Relaxed surfaces of HfTi4N5 (R-3m)

Miller indices refer to the conventional cell with roughly a = 3.0 Å, c = 37.9 Å. A slab's termination, or an adsorbate's site, needn't be the most stable one. Unless it was free, the lattice is the bulk crystal's, which may come from another functional.

A (01-12) slab (4 Hf, 20 N and 16 Ti atoms), relaxed in r2SCAN:
40
Lattice="3.0203 0 0 0 12.7348 0 0 0 26.9463" pbc="T T F"
Ti 0 9.448 7.802
N 1.51 8.136 8.268
N 1.51 10.796 8.423
Ti 0 6.956 9.12
Hf 0 11.91 9.486
N 1.51 5.6 9.658
Ti 1.51 9.277 10.151
N 1.51 0.377 10.486
Ti 0 4.382 10.452
N 0 7.913 10.857
N 1.51 3.033 10.983
N 0 10.537 11.076
Ti 0 1.649 11.556
Ti 1.51 6.621 11.59
N 0 5.285 12.194
Hf 1.51 11.7 12.158
Ti 0 8.969 12.757
Ti 1.51 3.963 12.9
N 0 0.077 13.198
N 1.51 7.601 13.442
N 0 2.627 13.505
N 1.51 10.151 13.748
Ti 0 6.265 14.046
Ti 1.51 1.259 14.19
N 1.51 4.943 14.752
Hf 0 11.263 14.788
Ti 0 3.607 15.356
Ti 1.51 8.579 15.391
N 1.51 12.425 15.87
N 0 7.195 15.963
N 1.51 2.315 16.089
Ti 1.51 5.846 16.495
N 0 9.85 16.461
Ti 0 0.951 16.795
N 0 4.628 17.288
Hf 1.51 11.052 17.46
Ti 1.51 3.272 17.826
N 0 12.166 18.523
N 0 2.091 18.678
Ti 1.51 0.779 19.144

A (01-15) slab (5 Hf, 25 N and 20 Ti atoms), relaxed in r2SCAN with the first 20 atoms held:
50
Lattice="3.0203 0 0 1.5102 13.3469 0 0 0 28.6447" pbc="T T F"
Ti 1.51 5.132 12.037
N 3.02 8.98 12.444
N 3.02 3.683 12.459
N 1.51 11.734 12.474
Ti 1.51 2.234 12.881
N 3.02 0.839 13.321
Ti 3.02 7.165 13.662
Hf 1.51 9.93 13.695
Ti 3.02 12.694 13.728
N 1.51 5.673 14.069
Ti 3.02 4.278 14.509
N 1.51 2.829 14.931
N 1.51 8.125 14.917
N 3.02 10.879 14.946
Ti 3.02 1.38 15.353
N 3.02 13.332 15.793
Ti 1.51 6.31 16.134
Hf 3.02 9.075 16.167
Ti 1.51 11.84 16.2
N 3.02 4.819 16.541
N 3.02 10.33 7.673
Hf 1.51 11.394 8.556
Ti 3.02 8.798 8.874
N 1.51 7.337 9.106
Ti 3.02 6.001 9.684
N 3.02 12.484 9.847
N 1.51 4.532 9.983
N 1.51 9.843 9.979
Ti 3.02 3.136 10.547
N 1.51 1.707 10.823
Ti 3.02 0.242 11.145
Ti 1.51 8.02 11.228
Hf 3.02 10.847 11.21
N 3.02 6.526 11.591
Ti 1.51 3.422 16.945
N 3.02 1.999 17.363
N 3.02 7.288 17.454
N 1.51 9.955 17.473
Ti 1.51 0.599 17.759
N 1.51 12.52 18.223
Ti 3.02 5.361 18.487
Ti 3.02 11.005 18.628
Hf 1.51 8.2 18.815
N 1.51 4.065 19.018
Ti 3.02 2.6 19.272
N 1.51 1.208 19.825
N 3.02 9.21 19.989
Ti 1.51 13.109 20.102
N 3.02 11.783 20.7
Ti 1.51 10.39 20.872

A (01-18) slab (5 Hf, 25 N and 20 Ti atoms), relaxed in r2SCAN:
50
Lattice="3.0203 0 0 0 14.4148 0 0 0 26.9463" pbc="T T F"
N 0 9.492 7.569
Ti 0 7.814 8.535
Hf 1.51 10.479 8.52
N 1.51 6.287 8.552
Ti 0 4.888 8.902
N 1.51 3.379 8.954
N 1.51 0.377 9.217
Ti 0 1.88 9.242
Ti 0 13.412 9.496
N 1.51 8.646 9.762
N 0 11.335 10.096
Ti 1.51 6.607 10.749
N 0 5.068 10.87
Ti 1.51 3.614 11.084
Hf 0 9.446 11.1
N 0 2.131 11.23
Ti 1.51 0.619 11.365
N 0 13.568 11.537
Ti 1.51 12.044 11.597
N 0 7.385 12.091
N 1.51 10.064 12.541
Ti 0 5.35 13.026
N 1.51 3.827 13.171
Ti 0 2.374 13.334
N 1.51 0.879 13.473
Hf 1.51 8.086 13.473
Ti 0 13.799 13.613
N 1.51 12.346 13.775
Ti 0 10.823 13.92
N 1.51 6.109 14.406
N 0 8.787 14.856
Ti 1.51 4.129 15.349
N 0 2.605 15.409
Ti 1.51 1.139 15.581
N 0 14.042 15.717
Hf 0 6.727 15.846
Ti 1.51 12.559 15.862
N 0 11.105 16.076
Ti 1.51 9.566 16.197
N 0 4.838 16.85
N 1.51 7.527 17.184
Ti 0 2.761 17.45
N 1.51 1.381 17.729
Ti 0 14.292 17.705
Ti 0 11.285 18.045
N 1.51 12.794 17.992
Hf 1.51 5.694 18.426
Ti 0 8.359 18.411
N 1.51 9.886 18.394
N 0 6.681 19.377

A (0 1 -1 11) slab (10 Hf, 50 N and 40 Ti atoms), relaxed in r2SCAN:
100
Lattice="6.0406 0 0 1.5102 15.8467 0 0 0 25.4111" pbc="T T F"
Hf 6.041 0.318 7.496
N 1.511 14.169 7.868
N 4.53 13.324 8.137
N 3.02 4.09 8.392
N 6.041 4.157 8.481
Ti 1.474 2.769 8.551
Ti 4.567 2.772 8.552
N 3.021 7.1 8.621
N 6.041 7.102 8.605
N 3.012 10.004 8.628
N 6.05 10.004 8.633
Ti 1.519 5.603 8.697
Ti 4.522 5.62 8.694
N 1.51 0.592 8.806
N 4.53 0.593 8.805
Ti 1.508 8.527 8.799
Ti 4.531 8.603 8.789
Ti 4.529 11.563 8.829
Ti 1.513 11.366 8.87
Hf 3.052 14.288 9.249
Hf 6.008 14.287 9.247
N 3.003 12.151 10.158
N 6.058 12.151 10.157
Ti 3.02 0.996 10.321
Ti 6.04 1.038 10.421
N 1.509 2.563 10.557
N 4.531 2.564 10.557
Ti 6.041 4.041 10.626
Ti 3.021 4.051 10.599
N 1.512 5.554 10.7
N 4.528 5.555 10.696
Ti 3.025 7.039 10.788
Ti 6.036 7.017 10.764
N 1.507 8.487 10.78
N 4.532 8.494 10.763
Ti 3.007 10.032 10.866
Ti 6.053 10.033 10.862
N 1.509 14.751 10.885
N 4.532 14.758 10.898
Hf 1.51 12.738 11.594
Hf 4.53 12.71 11.606
N 1.511 10.592 12.326
N 4.529 10.593 12.319
Ti 3.03 15.32 12.433
Ti 6.031 15.312 12.429
N 3.022 0.978 12.531
N 6.039 0.973 12.545
Ti 1.514 2.448 12.616
Ti 4.526 2.445 12.613
N 3.022 3.962 12.697
N 6.039 3.969 12.714
Ti 1.506 5.484 12.795
Ti 4.535 5.486 12.798
N 3.022 6.959 12.866
N 6.039 6.953 12.88
Ti 1.5 8.458 12.978
Ti 4.54 8.466 12.982
N 3.019 13.186 13.086
N 6.042 13.185 13.092
Hf 3.02 11.04 13.817
Hf 6.041 11.068 13.805
N 3.022 9.027 14.526
N 6.039 9.02 14.513
Ti 1.523 13.746 14.545
Ti 4.518 13.745 14.549
Ti 3.025 0.914 14.647
Ti 6.036 0.892 14.623
N 3.023 15.291 14.631
N 6.039 15.284 14.648
N 1.509 2.378 14.711
N 4.533 2.376 14.715
Ti 3.02 3.89 14.785
Ti 6.04 3.881 14.812
N 1.511 5.368 14.854
N 4.53 5.367 14.854
Ti 3.021 6.894 14.991
Ti 6.04 6.936 15.09
N 1.528 11.627 15.254
N 4.513 11.627 15.254
Hf 1.478 9.49 16.162
Hf 4.563 9.491 16.164
Ti 3.018 12.412 16.541
N 1.51 7.339 16.605
N 4.531 7.338 16.606
Ti 6.042 12.215 16.582
Ti 6.04 15.176 16.623
Ti 3.022 15.251 16.612
Ti 1.502 2.328 16.714
Ti 4.538 2.311 16.717
N 3.02 0.83 16.806
N 6.04 0.831 16.79
N 1.519 13.774 16.783
N 4.521 13.774 16.778
N 3.02 3.774 16.93
Ti 1.546 5.162 16.86
Ti 4.494 5.16 16.859
N 6.04 3.841 17.019
N 6.041 10.455 17.274
N 3.02 9.609 17.543
Hf 3.02 7.614 17.915
